Relaxed point defects in Pb5Zr4TiO15 (Cm)

Each is one defect in a periodic cell, named by the atoms that it adds and removes. Nearby atoms may have rearranged, and its site needn't be the most stable one. Unless it was free, the lattice is the bulk crystal's, which may come from another functional.

Li in place of one Pb atom (LiO75Pb24Ti5Zr20, charge +2, atomic moments summing to 0.9 μB), relaxed in r2SCAN:
125
Lattice="-2.9797 -8.7986 -0.0044 -8.939 2.9329 -0.0131 -2.6842 -2.9329 -20.5685" pbc="T T T"
Pb -8.624 -8.928 -20.509
Pb -5.582 -5.925 -20.413
O -12.143 -8.906 -20.319
O -6.291 -8.789 -20.313
O -9.215 -5.853 -20.342
O -12.09 -2.958 -20.282
O -6.285 -2.788 -20.317
Zr -11.967 -8.751 -18.288
Zr -6.018 -8.82 -18.255
Zr -8.991 -5.85 -18.319
Zr -6.037 -2.937 -18.264
O -7.746 -10.126 -18.152
O -13.649 -7.433 -18.191
O -4.714 -7.245 -18.212
O -4.721 -4.489 -18.214
O -7.716 -4.27 -18.197
Zr -11.966 -2.935 -18.247
O -10.611 -7.258 -18.077
O -7.64 -7.34 -18.112
O -10.638 -4.461 -17.984
O -7.643 -1.476 -17.928
O -10.584 -1.447 -17.91
Pb -8.846 -8.742 -16.454
Pb -5.828 -5.871 -16.457
Pb -8.822 -2.86 -16.415
Pb -11.641 -5.849 -16.317
Pb -2.651 -2.952 -16.27
O -6.214 -8.713 -16.09
O -12.209 -8.594 -16.088
O -3.466 -5.882 -16.071
O -6.219 -3.144 -16.091
O -9.153 -5.918 -16.012
O -10.689 -1.385 -14.258
O -4.949 -1.18 -14.152
Zr -6.076 -8.883 -14.078
O -10.753 -4.52 -14.052
Zr -6.095 -2.871 -14.111
Zr -12.002 -2.832 -14.085
O -7.884 -1.751 -14.141
Zr -9.083 -5.851 -13.987
Zr -9.045 -0.034 -14.049
O -4.618 -10.246 -13.86
O -10.298 -7.606 -13.864
O -4.804 -7.263 -13.67
O -4.792 -4.491 -13.687
O -7.473 -7.193 -13.38
O -7.506 -4.508 -13.441
Pb -5.829 -5.857 -12.281
Pb -8.808 -8.765 -12.22
Pb -11.981 -5.572 -12.084
Pb -8.809 -2.901 -12.082
O -6.512 -9.329 -11.986
O -6.419 -2.41 -11.953
Li -2.197 -2.133 -11.987
O -3.19 -6.001 -11.903
O -9.609 -5.736 -11.933
O -9.293 -0.153 -11.929
O -5.358 -7.268 -10.538
O -5.287 -4.489 -10.515
Ti -6.178 -9.001 -10.175
O -8.146 -7.453 -10.248
Ti -9.222 -5.859 -10.14
Ti -2.884 -5.841 -10.065
O -8.04 -4.455 -10.076
Ti -6.078 -2.771 -10.117
O -1.876 -1.433 -10.063
Ti -8.986 -0.06 -10.09
O -10.901 -7.374 -9.996
O -10.899 -4.475 -9.879
O -10.662 -1.548 -9.885
O -7.766 -1.483 -9.859
O -4.81 -1.517 -9.861
Pb -6.07 -5.849 -8.669
O -3.698 -5.786 -8.296
Pb -5.979 0.153 -8.322
O -6.445 -8.645 -8.224
Pb -11.894 -6.088 -8.187
O -6.378 -3.165 -8.199
Pb -8.839 -2.989 -8.249
Pb -2.827 -2.94 -8.193
O -9.412 -6.046 -8.13
O -9.426 0.108 -8.133
Zr -6.244 -8.76 -6.158
Zr -3.295 -5.889 -6.204
Zr -9.2 -5.894 -6.069
O -10.897 -4.471 -6.115
O -1.989 -4.31 -6.142
Zr -6.215 -2.968 -6.124
O -7.843 -1.554 -6.13
O -1.989 -1.565 -6.069
Zr -9.174 -0.059 -6.051
O -10.935 -7.226 -5.981
O -7.889 -4.346 -5.961
O -7.922 -7.458 -5.908
O -4.89 -7.283 -5.919
O -4.853 -1.469 -5.947
O -4.854 -4.457 -5.809
Pb -3.087 -2.881 -4.367
Pb -11.941 -5.74 -4.238
Pb -5.854 -5.86 -4.11
Pb -8.88 -3.077 -4.072
Pb -5.858 -0.112 -4.089
O -3.406 -5.971 -3.974
O -9.539 -5.709 -3.967
O -6.511 -2.89 -3.966
O -3.466 -0.105 -3.955
O -9.521 -0.038 -3.988
Zr -9.259 0.018 -1.96
O -7.942 -7.421 -1.896
Zr -9.248 -5.886 -1.91
Zr -3.268 -5.85 -1.914
O -4.951 -4.509 -1.897
O -8.006 -4.251 -1.871
Zr -6.246 -2.963 -1.892
Zr -3.26 -0.037 -1.901
O -4.926 -7.286 -1.761
O -7.914 -1.503 -1.767
O -4.97 -1.374 -1.79
O -7.946 1.564 -1.805
O -10.907 -4.468 -1.665
O -1.892 -4.384 -1.629
O -1.933 -1.537 -1.635
Pb -9.031 -2.828 -0.113
Pb -6.008 -0.003 -0.061
Pb -0.037 0.005 -0.039

Bi in place of one Zr atom (BiO75Pb25Ti5Zr19, charge +1), loosely relaxed in r2SCAN:
125
Lattice="-2.9797 -8.7986 -0.0044 -8.939 2.9329 -0.0131 -2.6842 -2.9329 -20.5685" pbc="T T T"
O -12.197 -8.8 -20.335
O -6.251 -8.8 -20.327
O -9.23 -5.868 -20.331
O -12.211 -2.939 -20.337
O -6.249 -2.937 -20.326
Zr -11.981 -8.801 -18.321
Zr -6.017 -8.795 -18.297
Zr -8.998 -5.873 -18.3
Zr -11.977 -2.938 -18.307
Zr -6.028 -2.938 -18.295
O -7.689 -10.197 -18.117
O -13.654 -7.413 -18.136
O -7.697 -7.418 -18.124
O -10.684 -7.25 -18.129
O -4.719 -7.248 -18.126
O -10.668 -4.476 -18.124
O -4.701 -4.466 -18.11
O -7.697 -4.324 -18.128
O -7.692 -1.539 -18.119
O -10.684 -1.379 -18.143
Pb -2.814 -2.93 -16.45
Pb -8.717 -8.807 -16.408
Pb -5.735 -5.863 -16.405
Pb -11.697 -5.85 -16.409
Pb -8.708 -2.94 -16.404
O -6.307 -8.804 -16.13
O -9.287 -5.867 -16.132
O -3.321 -5.876 -16.127
O -6.303 -2.941 -16.126
O -9.316 -0.01 -16.134
Zr -6.102 -8.784 -14.107
Zr -9.047 -5.857 -14.11
Zr -12.054 -2.958 -14.118
Zr -6.062 -2.95 -14.102
Bi -9.126 -0.005 -14.069
O -4.77 -10.345 -13.935
O -7.738 -7.408 -13.936
O -10.751 -7.258 -13.926
O -4.761 -7.26 -13.936
O -10.723 -4.478 -13.943
O -4.757 -4.467 -13.937
O -7.741 -4.339 -13.935
O -7.776 -1.558 -13.939
O -10.735 -1.388 -13.939
O -4.769 -1.397 -13.928
Pb -8.764 -8.807 -12.154
Pb -5.793 -5.874 -12.15
Pb -11.752 -5.815 -12.136
Pb -8.77 -3 -12.125
Pb -2.883 -2.933 -12.096
O -6.374 -8.813 -11.927
O -9.36 -5.855 -11.934
O -3.394 -5.864 -11.924
O -6.381 -2.936 -11.931
O -9.403 0.002 -11.935
Ti -5.999 -8.805 -10.085
Ti -8.983 -5.878 -10.09
Ti -3.022 -5.856 -10.081
Ti -6.005 -2.934 -10.086
Ti -8.981 -0.001 -10.072
O -10.839 -7.344 -10.011
O -7.855 -7.329 -10.008
O -4.877 -7.343 -10.002
O -10.838 -4.388 -10.011
O -7.865 -4.407 -10.01
O -4.873 -4.387 -10
O -10.845 -1.462 -10.008
O -7.859 -1.452 -10.005
O -4.876 -1.479 -10.003
O -1.903 -1.468 -9.991
Pb -11.825 -5.854 -8.349
Pb -5.862 -5.871 -8.349
Pb -8.844 -2.944 -8.342
Pb -2.891 -2.93 -8.332
Pb -5.859 -0.004 -8.344
O -9.422 -0.002 -8.153
O -6.45 -8.801 -8.143
O -9.431 -5.867 -8.15
O -3.472 -5.87 -8.139
O -6.455 -2.936 -8.145
Zr -6.197 -8.801 -6.098
Zr -9.177 -5.87 -6.103
Zr -3.219 -5.867 -6.093
Zr -6.198 -2.936 -6.099
Zr -9.176 -0.003 -6.099
O -10.862 -7.248 -5.956
O -10.856 -4.478 -5.956
O -7.886 -4.313 -5.955
O -10.863 -1.38 -5.957
O -7.874 -7.411 -5.946
O -4.902 -7.248 -5.946
O -4.895 -4.477 -5.942
O -7.875 -1.545 -5.947
O -1.915 -1.545 -5.939
O -4.903 -1.383 -5.948
Pb -11.869 -5.866 -4.213
Pb -5.906 -5.868 -4.199
Pb -8.888 -2.936 -4.203
Pb -2.931 -2.934 -4.195
Pb -5.905 -0.003 -4.198
O -9.465 -5.866 -3.962
O -3.507 -5.869 -3.951
O -6.489 -2.936 -3.957
O -9.467 -0.002 -3.961
O -3.505 -0.005 -3.951
Zr -9.23 -5.87 -1.927
Zr -3.271 -5.869 -1.914
Zr -6.253 -2.939 -1.919
Zr -9.232 -0.003 -1.923
Zr -3.273 -0.003 -1.914
O -7.928 -7.412 -1.76
O -4.953 -7.252 -1.756
O -10.907 -4.48 -1.76
O -4.95 -4.481 -1.757
O -7.938 -4.314 -1.766
O -1.98 -4.312 -1.757
O -7.927 -1.544 -1.759
O -4.956 -1.385 -1.76
O -7.936 1.552 -1.761
O -1.967 -1.544 -1.747
Pb -5.964 -5.869 -0.029
Pb -8.944 -2.93 -0.034
Pb -2.989 -2.934 -0.025
Pb -5.966 -0.009 -0.031
Pb -0.016 -0.004 -0.028

Bi in place of one Zr atom (BiO75Pb25Ti5Zr19, charge -1), relaxed in r2SCAN:
125
Lattice="-2.9797 -8.7986 -0.0044 -8.939 2.9329 -0.0131 -2.6842 -2.9329 -20.5685" pbc="T T T"
Pb -8.629 -8.91 -20.509
Pb -11.616 -5.865 -20.515
Pb -8.579 -3.02 -20.451
O -6.153 -8.941 -20.298
O -12.275 -8.772 -20.334
O -9.266 -5.673 -20.309
O -12.095 -3.026 -20.338
O -6.23 -2.927 -20.285
Zr -11.999 -8.787 -18.326
Zr -6.008 -8.81 -18.28
O -7.684 -7.421 -18.251
O -10.727 -7.188 -18.258
Zr -8.982 -5.883 -18.277
Zr -5.99 -2.971 -18.254
Zr -11.981 -2.917 -18.31
O -4.692 -4.504 -18.165
O -7.733 -4.272 -18.188
O -7.697 -1.525 -18.19
O -7.687 -10.196 -18.116
O -10.631 -1.424 -18.071
O -13.638 -7.41 -18.001
O -4.636 -7.329 -18.042
O -10.64 -4.439 -18.032
Pb -11.751 -5.809 -16.452
Pb -8.797 -2.847 -16.484
Pb -8.721 -8.841 -16.37
Pb -2.704 -2.96 -16.29
O -9.257 -5.969 -16.164
Pb -5.682 -5.982 -16.25
O -6.384 -8.715 -16.14
O -3.32 -5.858 -16.12
O -6.338 -2.868 -16.15
O -9.21 -0.086 -16.137
O -4.777 -10.345 -14.095
Zr -6.092 -8.82 -14.106
O -4.837 -7.221 -14.092
Zr -9.082 -5.872 -14.146
Zr -12.035 -2.944 -14.103
Zr -6.11 -2.939 -14.133
Zr -9.051 -0.007 -14.109
O -10.742 -4.496 -13.989
O -4.794 -4.478 -14.006
O -7.751 -4.346 -13.97
O -10.734 -1.403 -13.961
O -4.82 -1.362 -14.014
O -7.752 -7.385 -13.914
O -10.696 -7.296 -13.896
O -7.741 -1.537 -13.856
Pb -5.884 -5.83 -12.251
Pb -8.813 -8.785 -12.233
Pb -11.737 -5.895 -12.152
Pb -8.783 -2.984 -12.179
Pb -2.83 -2.935 -12.128
O -6.365 -8.814 -11.976
O -3.499 -5.936 -11.981
O -6.356 -3.051 -11.951
O -9.446 0.092 -11.994
O -9.36 -5.828 -11.941
O -10.951 -1.509 -10.202
O -7.869 -1.509 -10.166
Ti -8.945 0.005 -10.174
Ti -6.05 -8.778 -10.112
O -10.809 -7.318 -10.086
O -7.869 -7.348 -10.054
Ti -9.006 -5.918 -10.097
Ti -3.126 -5.86 -10.132
Ti -6.033 -2.97 -10.109
O -4.902 -7.352 -9.981
O -10.894 -4.394 -10.022
O -7.895 -4.417 -9.989
O -4.904 -4.419 -9.976
O -4.92 -1.497 -10.037
O -1.958 -1.434 -10.03
Pb -8.9 -2.934 -8.464
Pb -11.854 -5.738 -8.392
Pb -2.894 -2.891 -8.366
O -9.533 -0.162 -8.428
Pb -5.864 -0.074 -8.372
Pb -5.859 -5.914 -8.274
O -6.528 -8.793 -8.174
O -9.458 -5.909 -8.15
O -3.452 -5.909 -8.154
O -6.51 -2.825 -8.147
Zr -6.24 -8.776 -6.081
O -4.939 -7.233 -6.07
Zr -3.231 -5.928 -6.078
Zr -9.177 -5.822 -6.099
O -10.911 -4.568 -6.056
Zr -6.216 -2.946 -6.104
O -2.096 -1.613 -6.106
Bi -9.146 -0.006 -6.12
O -4.911 -4.502 -6.006
O -7.902 -4.251 -6.022
O -4.946 -1.352 -5.962
O -7.832 -7.35 -5.896
O -10.879 -1.486 -5.84
O -10.574 -7.273 -5.505
O -7.649 -1.545 -5.484
Pb -2.978 -2.912 -4.265
Pb -6.109 0.018 -4.301
Pb -5.972 -5.812 -4.241
Pb -11.787 -5.919 -3.997
Pb -8.844 -2.999 -4.039
O -3.306 -0.075 -3.956
O -3.579 -5.89 -3.938
O -9.315 -5.601 -3.889
O -6.378 -3.264 -3.883
O -9.618 0.183 -3.895
O -7.9 -1.555 -1.959
Zr -3.284 -0.001 -1.954
Zr -9.18 -5.877 -1.866
Zr -3.277 -5.84 -1.916
Zr -6.219 -2.963 -1.875
Zr -9.219 -0.011 -1.906
O -7.926 1.588 -1.917
O -10.913 -4.464 -1.791
O -1.99 -4.281 -1.768
O -7.854 -7.388 -1.724
O -4.904 -7.297 -1.668
O -4.845 -1.468 -1.668
O -4.913 -4.492 -1.567
O -7.89 -4.32 -1.598
O -1.903 -1.482 -1.578
Pb -3.1 -8.699 -0.115
Pb -3.015 -2.859 -0.055

Bi in place of one Zr atom (BiO75Pb25Ti5Zr19, atomic moments summing to 0.9 μB), loosely relaxed in r2SCAN:
125
Lattice="-2.9797 -8.7986 -0.0044 -8.939 2.9329 -0.0131 -2.6842 -2.9329 -20.5685" pbc="T T T"
Pb -8.626 -8.903 -20.507
Pb -11.626 -5.904 -20.499
Pb -8.58 -3.024 -20.43
O -6.163 -8.929 -20.308
O -12.272 -8.744 -20.349
O -9.284 -5.71 -20.324
O -12.11 -3.033 -20.345
O -6.23 -2.925 -20.293
Zr -12.003 -8.789 -18.33
Zr -6.006 -8.808 -18.279
O -7.683 -7.422 -18.255
O -10.733 -7.185 -18.264
Zr -8.982 -5.886 -18.277
Zr -5.987 -2.969 -18.254
Zr -11.979 -2.92 -18.311
O -4.697 -4.51 -18.18
O -7.739 -4.271 -18.218
O -7.701 -1.528 -18.202
O -7.686 -10.195 -18.121
O -10.63 -1.423 -18.082
O -13.637 -7.409 -18.009
O -4.629 -7.332 -18.035
O -10.637 -4.439 -18.04
Pb -11.749 -5.813 -16.456
Pb -8.796 -2.849 -16.488
Pb -8.711 -8.841 -16.363
Pb -2.701 -2.961 -16.294
O -9.244 -5.969 -16.165
Pb -5.675 -5.978 -16.247
O -6.337 -2.878 -16.154
O -6.372 -8.712 -16.137
O -3.311 -5.846 -16.119
O -9.205 -0.083 -16.138
O -4.768 -10.347 -14.072
Zr -6.083 -8.817 -14.1
O -4.819 -7.22 -14.072
Zr -9.071 -5.873 -14.145
Zr -12.021 -2.941 -14.1
Zr -6.103 -2.938 -14.134
Zr -9.04 -0.006 -14.109
O -10.725 -4.49 -13.976
O -4.781 -4.473 -13.996
O -7.74 -4.348 -13.952
O -10.721 -1.398 -13.956
O -4.809 -1.363 -14.015
O -7.736 -7.384 -13.895
O -10.686 -7.294 -13.893
O -7.732 -1.536 -13.856
Pb -5.868 -5.826 -12.253
Pb -8.809 -8.787 -12.23
Pb -11.726 -5.89 -12.156
Pb -8.776 -2.977 -12.181
Pb -2.821 -2.927 -12.15
O -6.344 -8.841 -11.961
O -3.464 -5.898 -11.965
O -9.418 0.086 -11.971
O -9.357 -5.843 -11.93
O -6.349 -3.034 -11.943
Ti -6.029 -8.796 -10.104
O -10.823 -7.335 -10.055
Ti -8.983 -5.917 -10.096
Ti -3.097 -5.834 -10.123
Ti -6.021 -2.978 -10.106
O -10.908 -1.474 -10.131
O -7.885 -1.484 -10.124
Ti -8.975 0.011 -10.147
O -7.852 -7.354 -10.043
O -4.886 -7.368 -9.974
O -10.878 -4.37 -10.015
O -7.872 -4.421 -9.992
O -4.88 -4.418 -9.968
O -4.904 -1.51 -10.021
O -1.926 -1.458 -9.989
Pb -8.899 -2.944 -8.458
Pb -11.856 -5.736 -8.399
Pb -2.918 -2.888 -8.363
Pb -5.877 -0.074 -8.384
Pb -5.86 -5.912 -8.303
O -9.487 -0.142 -8.285
O -6.511 -8.812 -8.161
O -9.445 -5.895 -8.155
O -3.451 -5.902 -8.143
O -6.5 -2.846 -8.147
Zr -6.242 -8.774 -6.086
Zr -3.232 -5.923 -6.08
Zr -9.182 -5.82 -6.113
Zr -6.211 -2.955 -6.113
O -2.035 -1.603 -6.089
Bi -9.203 -0.013 -6.09
O -4.936 -7.235 -6.041
O -10.899 -4.549 -6.039
O -4.906 -4.491 -6.009
O -7.888 -4.285 -6.01
O -4.943 -1.365 -5.952
O -7.851 -7.372 -5.895
O -10.862 -1.462 -5.847
O -10.664 -7.317 -5.647
O -7.729 -1.519 -5.589
Pb -6.1 0.019 -4.318
Pb -5.965 -5.804 -4.232
Pb -3.003 -2.898 -4.194
Pb -11.815 -5.907 -3.999
Pb -8.849 -3.019 -4.023
O -3.348 -0.1 -3.96
O -3.58 -5.87 -3.948
O -9.379 -5.697 -3.925
O -6.405 -3.189 -3.915
O -9.62 0.181 -3.911
O -7.911 -1.551 -1.978
Zr -9.201 -5.894 -1.876
Zr -3.287 -5.833 -1.916
Zr -6.234 -2.954 -1.879
Zr -9.223 -0.019 -1.892
Zr -3.298 0.004 -1.95
O -7.952 1.59 -1.907
O -10.935 -4.47 -1.831
O -2.009 -4.266 -1.803
O -7.873 -7.394 -1.744
O -4.912 -7.299 -1.687
O -7.933 -4.307 -1.676
O -4.856 -1.471 -1.672
O -4.945 -4.501 -1.616
O -1.917 -1.484 -1.598
Pb -3.111 -8.694 -0.121
Pb -3.016 -2.841 -0.043

Y in place of one Zr atom (O75Pb25Ti5YZr19, charge -1), relaxed in r2SCAN:
125
Lattice="-2.9797 -8.7986 -0.0044 -8.939 2.9329 -0.0131 -2.6842 -2.9329 -20.5685" pbc="T T T"
Pb -11.592 -5.924 -20.465
Pb -8.6 -3.011 -20.466
O -6.172 -8.919 -20.318
O -12.302 -8.723 -20.324
O -9.229 -5.733 -20.304
O -6.222 -3.016 -20.283
O -12.205 -2.924 -20.33
Zr -11.997 -8.798 -18.306
Zr -6.04 -8.79 -18.307
O -10.734 -7.19 -18.268
Zr -8.986 -5.886 -18.269
Zr -12.003 -2.904 -18.311
Zr -6.007 -2.947 -18.259
O -7.68 -7.411 -18.174
O -7.713 -1.543 -18.234
O -7.66 -10.224 -18.061
O -4.669 -7.304 -18.061
O -10.681 -4.445 -18.135
O -7.727 -4.292 -18.127
O -10.691 -1.366 -18.122
O -13.634 -7.375 -18.015
O -4.712 -4.483 -18.037
Pb -11.796 -5.775 -16.493
Pb -8.761 -2.904 -16.427
Pb -2.751 -2.892 -16.363
Pb -8.681 -8.859 -16.302
Pb -5.689 -5.94 -16.276
O -9.319 -5.87 -16.161
O -6.33 -8.753 -16.122
O -12.225 -3.004 -16.126
O -6.381 -2.822 -16.135
O -9.215 -0.068 -16.143
Zr -6.073 -8.801 -14.09
Zr -9.088 -5.853 -14.148
O -4.787 -4.474 -14.052
Zr -12.023 -2.928 -14.099
Zr -6.099 -2.936 -14.116
Zr -9.058 0.005 -14.117
O -4.762 -10.334 -14.018
O -7.763 -7.385 -13.977
O -4.797 -7.231 -14.001
O -7.776 -4.303 -14.005
O -4.817 -1.352 -14.025
O -10.698 -7.283 -13.893
O -10.723 -4.467 -13.894
O -10.707 -1.403 -13.936
O -7.727 -1.509 -13.84
Pb -8.838 -8.754 -12.264
Pb -5.833 -5.827 -12.207
Pb -8.785 -2.946 -12.183
Pb -11.73 -5.886 -12.144
Pb -2.79 -2.925 -12.118
O -6.4 -8.776 -11.968
O -3.476 -5.819 -11.956
O -6.339 -3.05 -11.95
O -9.399 0.059 -11.958
O -9.311 -5.875 -11.939
Ti -6.054 -8.745 -10.116
O -10.794 -7.312 -10.073
Ti -8.977 -5.929 -10.099
Ti -3.079 -5.809 -10.106
O -10.896 -4.369 -10.059
Ti -6.006 -2.958 -10.099
O -10.874 -1.461 -10.109
O -7.831 -1.489 -10.107
Ti -8.922 -0.009 -10.129
O -7.833 -7.349 -9.995
O -4.905 -7.322 -10.003
O -7.869 -4.425 -9.982
O -4.867 -4.407 -9.954
O -4.889 -1.504 -10.012
O -1.948 -1.413 -10.041
Pb -11.854 -5.763 -8.428
Pb -8.854 -3.015 -8.402
Pb -2.878 -2.803 -8.377
Pb -5.846 -5.877 -8.277
Pb -5.844 -0.089 -8.32
O -9.447 -0.015 -8.309
O -6.476 -8.837 -8.158
O -9.47 -5.825 -8.162
O -3.438 -5.916 -8.137
O -6.476 -2.882 -8.144
Zr -6.232 -8.796 -6.065
Zr -3.232 -5.915 -6.073
Zr -9.193 -5.84 -6.109
Zr -6.199 -2.96 -6.083
Y -9.201 -0.005 -6.144
O -7.873 -7.374 -5.985
O -4.938 -7.245 -6.011
O -10.906 -4.55 -5.971
O -4.894 -4.507 -6.011
O -7.937 -4.236 -6.048
O -2.045 -1.592 -6.022
O -4.965 -1.342 -5.994
O -10.815 -1.538 -5.775
O -10.674 -7.291 -5.721
O -7.71 -1.526 -5.656
Pb -6.169 0.029 -4.387
Pb -5.935 -5.874 -4.197
Pb -2.894 -2.966 -4.164
Pb -8.919 -2.904 -4.2
Pb -11.81 -5.952 -4.08
O -3.425 0.027 -3.958
O -3.595 -5.889 -3.929
O -9.351 -5.747 -3.915
O -6.406 -3.175 -3.922
O -9.541 0.131 -3.869
Zr -3.32 0.002 -1.956
Zr -9.216 -5.874 -1.887
Zr -3.284 -5.859 -1.896
Zr -6.261 -2.941 -1.915
O -7.927 -1.577 -1.884
Zr -9.226 -0.023 -1.882
O -10.923 -4.48 -1.821
O -2.021 -4.276 -1.806
O -7.934 1.568 -1.823
O -4.981 -7.246 -1.728
O -1.967 -1.5 -1.689
O -4.903 -1.44 -1.701
O -7.885 -7.38 -1.628
O -4.934 -4.473 -1.617
O -7.857 -4.383 -1.574
Pb -3.052 -8.749 -0.073
Pb -6.039 -5.895 -0.062
Pb -3.069 -2.836 -0.092

Y in place of one Zr atom (O75Pb25Ti5YZr19, charge +1), loosely relaxed in r2SCAN:
125
Lattice="-2.9797 -8.7986 -0.0044 -8.939 2.9329 -0.0131 -2.6842 -2.9329 -20.5685" pbc="T T T"
Pb -5.646 -5.947 -20.52
Pb -11.604 -5.845 -20.528
O -6.243 -2.946 -20.369
Pb -11.547 -0.028 -20.409
O -12.095 -8.831 -20.33
O -6.309 -8.625 -20.341
O -9.137 -6.048 -20.332
O -12.272 -2.936 -20.342
O -13.709 -7.428 -18.387
O -10.656 -4.519 -18.368
Zr -6.046 -2.942 -18.36
Zr -11.957 -8.843 -18.276
Zr -6.022 -8.764 -18.293
Zr -8.996 -5.853 -18.287
Zr -11.944 -2.977 -18.285
O -10.679 -1.384 -18.3
O -7.7 -10.191 -18.175
O -4.744 -7.205 -18.182
O -7.616 -4.38 -18.086
O -4.672 -4.44 -18.142
O -7.691 -7.423 -17.989
O -10.599 -7.321 -18.015
O -7.615 -1.516 -18
Pb -2.893 -2.857 -16.565
Pb -8.804 -8.852 -16.515
Pb -5.759 -5.7 -16.418
Pb -11.708 -6.002 -16.296
O -12.461 -8.617 -16.243
Pb -8.612 -3.075 -16.215
O -6.191 -9.059 -16.13
O -9.303 -5.674 -16.142
O -6.193 -3.058 -16.12
O -12.15 -2.883 -16.149
O -10.856 -6.992 -14.158
Zr -6.136 -8.779 -14.119
O -7.791 -7.5 -14.125
Zr -9.06 -5.919 -14.113
Zr -3.183 -5.889 -14.097
Zr -6.04 -2.957 -14.076
O -7.729 -1.702 -14.076
Y -9.039 -0.016 -14.131
O -4.613 -7.462 -14.047
O -4.869 -4.628 -13.956
O -7.735 -4.386 -13.965
O -10.589 -4.286 -13.787
O -4.648 -1.534 -13.686
O -10.915 -1.326 -13.552
O -4.835 -10.298 -13.48
Pb -11.834 -5.755 -12.257
Pb -8.885 -3.04 -12.274
Pb -8.751 -8.936 -12.094
Pb -5.928 -5.773 -12.107
O -6.458 -8.514 -11.911
O -3.571 -6.064 -11.94
O -9.278 -5.996 -11.921
O -6.431 -2.991 -11.943
Pb -2.409 -2.862 -11.941
O -9.148 0.004 -11.777
O -2.134 -1.487 -10.255
O -11.17 -1.335 -10.304
Ti -6.097 -8.613 -10.089
Ti -8.97 -5.957 -10.08
Ti -3.215 -5.953 -10.128
O -5.031 -4.475 -10.064
Ti -6.125 -2.96 -10.111
O -4.957 -1.522 -10.062
O -7.889 -4.447 -10.005
O -10.88 -4.307 -10.006
Ti -8.737 -0.013 -9.963
O -7.766 -7.356 -9.855
O -4.846 -7.32 -9.908
O -7.737 -1.512 -9.858
O -10.624 -7.363 -9.828
Pb -3.012 -2.866 -8.452
Pb -11.756 -5.789 -8.21
Pb -5.927 -5.687 -8.235
Pb -8.873 -3.145 -8.234
Pb -5.828 -0.101 -8.216
O -9.561 0.026 -8.218
O -6.391 -8.97 -8.145
O -9.402 -5.706 -8.118
O -3.477 -5.724 -8.141
O -6.409 -3.102 -8.094
Zr -6.186 -8.808 -6.085
O -10.895 -7.222 -6.105
Zr -3.24 -5.813 -6.096
O -7.882 -1.527 -6.056
Zr -9.201 -0.007 -6.141
O -7.842 -7.409 -6.042
Zr -9.163 -5.906 -6.048
O -10.906 -4.482 -6.048
O -7.945 -4.274 -5.956
Zr -6.204 -2.94 -6.038
O -4.895 -1.398 -5.955
O -4.839 -7.312 -5.923
O -4.925 -4.506 -5.873
O -10.823 -1.402 -5.893
O -1.869 -1.524 -5.823
Pb -11.983 -5.803 -4.333
Pb -8.955 -2.849 -4.239
Pb -2.86 -2.912 -4.067
Pb -5.879 -0.07 -4.067
O -9.527 -5.864 -3.979
Pb -5.854 -5.949 -4.046
O -6.559 -2.798 -3.952
O -9.35 -0.07 -3.96
O -3.517 0.033 -3.952
O -3.458 -5.965 -3.938
Zr -3.248 -5.892 -1.89
Zr -9.251 -5.826 -1.944
O -4.966 -4.487 -1.916
Zr -6.262 -2.937 -1.919
O -1.96 -1.563 -1.889
O -5.006 -1.327 -1.872
Zr -9.218 0.015 -1.906
Zr -3.254 -0.011 -1.884
O -7.928 -7.385 -1.822
O -4.973 -7.22 -1.814
O -7.929 -4.302 -1.824
O -1.961 -4.326 -1.802
O -10.892 -4.48 -1.674
O -7.834 1.466 -1.655
O -7.889 -1.513 -1.606
Pb -6.098 0.106 -0.165
Pb -6.014 -5.783 -0.07
